Relaxed crystal structures

Cs3MoF8 (I-42m), relaxed in r2SCAN+U+rVV10:
{"group": "I-42m", "cell": {"a": 7.063, "c": 8.927}, "sites": [["Cs", "2a", 0, 0, 0], ["Cs", "4d", 0, 0.5, 0.25], ["Mo", "2b", 0, 0, 0.5], ["F", "8i", 0.1163, 0.1163, 0.3196], ["F", "8i", 0.1931, 0.1931, 0.5659]]}

MoF5 (C2/m), relaxed in r2SCAN+U+rVV10:
{"group": "C2/m", "cell": {"a": 9.359, "b": 14.083, "c": 4.917, "beta": 99}, "sites": [["Mo", "4g", 0, 0.2069, 0], ["Mo", "4i", 0.2605, 0, 0.7447], ["F", "8j", 0.1275, 0.1025, 0.8698], ["F", "8j", 0.118, 0.2967, 0.8775], ["F", "8j", 0.3751, 0.0942, 0.637], ["F", "8j", 0.1118, 0.1879, 0.332], ["F", "4i", 0.3428, 0, 0.1046], ["F", "4i", 0.1286, 0, 0.4309]]}

MoF3 (R-3c), relaxed in r2SCAN+U+rVV10:
{"group": "R-3c", "cell": {"a": 5.059, "c": 14.663}, "sites": [["Mo", "6b", 0, 0, 0], ["F", "18e", 0.6557, 0, 0.25]]}

MoF5 (C2/m), relaxed in r2SCAN+U+rVV10:
{"group": "C2/m", "cell": {"a": 8.725, "b": 4.011, "c": 6.164, "beta": 133.43}, "sites": [["Mo", "2a", 0, 0, 0], ["F", "2b", 0, 0.5, 0], ["F", "4i", 0.0971, 0, 0.376], ["F", "4i", 0.2803, 0, 0.189]]}

MoF4 (I4/m), relaxed in r2SCAN+U+rVV10:
{"group": "I4/m", "cell": {"a": 11.466, "c": 4.064}, "sites": [["Mo", "8h", 0.0592, 0.2444, 0], ["F", "8h", 0.137, 0.0834, 0], ["F", "8h", 0.2042, 0.3152, 0], ["F", "8h", 0.963, 0.373, 0], ["F", "8h", 0.0559, 0.2341, 0.5]]}

MoF4 (P63/m), relaxed in r2SCAN+U+rVV10:
{"group": "P6_3/m", "cell": {"a": 11.36, "c": 4.067}, "sites": [["Mo", "6h", 0.5617, 0.8372, 0.25], ["F", "6h", 0.5537, 0.8357, 0.75], ["F", "6h", 0.3671, 0.8097, 0.25], ["F", "6h", 0.6192, 0.021, 0.25], ["F", "6h", 0.7207, 0.8317, 0.25]]}

Li2MoF6 (P42/mnm), relaxed in r2SCAN+U+rVV10:
{"group": "P4_2/mnm", "cell": {"a": 4.615, "c": 9.165}, "sites": [["Mo", "2a", 0, 0, 0], ["Li", "4e", 0, 0, 0.3354], ["F", "4f", 0.2985, 0.2985, 0], ["F", "8j", 0.3043, 0.3043, 0.3357]]}

Li2SnF6 (P42/mnm), relaxed in r2SCAN+U+rVV10:
{"group": "P4_2/mnm", "cell": {"a": 4.666, "c": 9.076}, "sites": [["Sn", "2a", 0, 0, 0], ["Li", "4e", 0, 0, 0.3382], ["F", "4f", 0.2994, 0.2994, 0], ["F", "8j", 0.3013, 0.3013, 0.3376]]}

TiMoF8 (P-3), relaxed in r2SCAN+U+rVV10:
{"group": "P-3", "cell": {"a": 11.399, "c": 7.89}, "sites": [["Mo", "6g", 0.5582, 0.8364, 0.1223], ["Ti", "6g", 0.5538, 0.83, 0.6245], ["F", "6g", 0.5635, 0.8417, 0.3819], ["F", "6g", 0.5223, 0.811, 0.8666], ["F", "6g", 0.3648, 0.8078, 0.1449], ["F", "6g", 0.3682, 0.8095, 0.6067], ["F", "6g", 0.6098, 0.0179, 0.1103], ["F", "6g", 0.6207, 0.0061, 0.6404], ["F", "6g", 0.7197, 0.8383, 0.1056], ["F", "6g", 0.7021, 0.8213, 0.6429]]}

TiF4 (P63/m), relaxed in r2SCAN+U+rVV10:
{"group": "P6_3/m", "cell": {"a": 11.408, "c": 3.868}, "sites": [["Ti", "6h", 0.551, 0.8332, 0.25], ["F", "6h", 0.5333, 0.8221, 0.75], ["F", "6h", 0.3642, 0.8078, 0.25], ["F", "6h", 0.612, 0.0081, 0.25], ["F", "6h", 0.7033, 0.8323, 0.25]]}

MoF6 (Pnma), relaxed in r2SCAN+U+rVV10:
{"group": "Pnma", "cell": {"a": 9.179, "b": 8.399, "c": 4.868}, "sites": [["Mo", "4c", 0.1269, 0.25, 0.0845], ["F", "4c", 0.0097, 0.25, 0.7807], ["F", "4c", 0.2437, 0.25, 0.3901], ["F", "8d", 0.0126, 0.0963, 0.2414], ["F", "8d", 0.2411, 0.0959, 0.9296]]}

MoF4 (R-3), relaxed in r2SCAN+U+rVV10:
{"group": "R-3", "cell": {"a": 20.15, "c": 4.069}, "sites": [["Mo", "18f", 0.2197, 0.0783, -0.0333], ["F", "18f", 0.2126, 0.0755, 0.4668], ["F", "18f", 0.1427, 0.1193, 0.0015], ["F", "18f", 0.2938, 0.1806, -0.0667], ["F", "18f", 0.2783, 0.0328, -0.0546]]}

MoF4 (C2/c), relaxed in r2SCAN+U+rVV10:
{"group": "C2/c", "cell": {"a": 14.446, "b": 9.733, "c": 7.648, "beta": 102.32}, "sites": [["Mo", "8f", 0.0034, 0.2327, 0.4971], ["Mo", "8f", 0.2011, 0.4974, 0.6271], ["F", "4e", 0, 0.3158, 0.25], ["F", "4e", 0, 0.8317, 0.25], ["F", "8f", 0.0644, 0.085, 0.1146], ["F", "8f", 0.0684, 0.4106, 0.6118], ["F", "8f", 0.1131, 0.3496, 1.0014], ["F", "8f", 0.1249, 0.1698, 0.509], ["F", "8f", 0.1933, 0.4264, 0.3728], ["F", "8f", 0.193, 0.0991, 0.8834], ["F", "8f", 0.2494, 0.1613, 0.2597]]}

MoF4 (Fdd2), relaxed in r2SCAN+U+rVV10:
{"group": "Fdd2", "cell": {"a": 9.985, "b": 9.363, "c": 5.722}, "sites": [["Mo", "8a", 0, 0, 0], ["F", "16b", 0.1636, 0.1333, 0.9915], ["F", "16b", 0.0817, 0.8778, 0.2107]]}

MoF4 (P21/c), relaxed in r2SCAN+U+rVV10:
{"group": "P2_1/c", "cell": {"a": 5.481, "b": 4.993, "c": 5.724, "beta": 124.59}, "sites": [["Mo", "2a", 0, 0, 0], ["F", "4e", 0.1133, 0.3212, 0.2485], ["F", "4e", 0.3734, 0.8448, 0.2493]]}
